Relaxed structures: Mg3PAs

Biaxial strain was applied to Mg3PAs in the (010) plane. Positive strain is tensile. Indices refer to the conventional cell of the ordered crystal (Pmm2). On the tetragonal axes of the simpler crystal in which P and As aren't told apart, (010) is of the type {100}. The atoms and the rest of the lattice relaxed, so that the only stress is the imposed one.

Mg3PAs (Pmm2), -3% biaxial strain in the (010) plane, relaxed in PBEsol (VASP):
{"group": "Pmm2", "cell": {"a": 4.104, "b": 4.408, "c": 6.013}, "sites": [["As", "1c", 0.5, 0, 0.8789], ["Mg", "1a", 0, 0, 0.1511], ["Mg", "1d", 0.5, 0.5, 0.1202], ["Mg", "1d", 0.5, 0.5, 0.6237], ["P", "1b", 0, 0.5, 0.3699]]}

Mg3PAs (Pmm2), -1.5% biaxial strain in the (010) plane, relaxed in PBEsol (VASP):
{"group": "Pmm2", "cell": {"a": 4.168, "b": 4.37, "c": 6.106}, "sites": [["As", "1c", 0.5, 0, 0.8812], ["Mg", "1a", 0, 0, 0.1463], ["Mg", "1d", 0.5, 0.5, 0.1237], ["Mg", "1d", 0.5, 0.5, 0.6233], ["P", "1b", 0, 0.5, 0.3694]]}

Mg3PAs (Pmm2), +1.5% biaxial strain in the (010) plane, relaxed in PBEsol (VASP):
{"group": "Pmm2", "cell": {"a": 4.295, "b": 4.3, "c": 6.292}, "sites": [["As", "1c", 0.5, 0, 0.8856], ["Mg", "1a", 0, 0, 0.1376], ["Mg", "1d", 0.5, 0.5, 0.1304], ["Mg", "1d", 0.5, 0.5, 0.6231], ["P", "1b", 0, 0.5, 0.3673]]}

Mg3PAs (Pmm2), +3% biaxial strain in the (010) plane, relaxed in PBEsol (VASP):
{"group": "Pmm2", "cell": {"a": 4.267, "b": 4.358, "c": 6.385}, "sites": [["As", "1b", 0, 0.5, 0.1124], ["Mg", "1a", 0, 0, 0.8662], ["Mg", "1d", 0.5, 0.5, 0.3767], ["Mg", "1d", 0.5, 0.5, 0.8665], ["P", "1c", 0.5, 0, 0.6344]]}

Mg3PAs (Pmm2), +3% biaxial strain in the (010) plane, other dimensions held, relaxed in PBEsol (VASP):
{"group": "Pmm2", "cell": {"a": 4.334, "b": 4.358, "c": 6.385}, "sites": [["As", "1b", 0, 0.5, 0.1117], ["Mg", "1a", 0, 0, 0.8636], ["Mg", "1d", 0.5, 0.5, 0.3767], ["Mg", "1d", 0.5, 0.5, 0.8687], ["P", "1c", 0.5, 0, 0.6355]]}
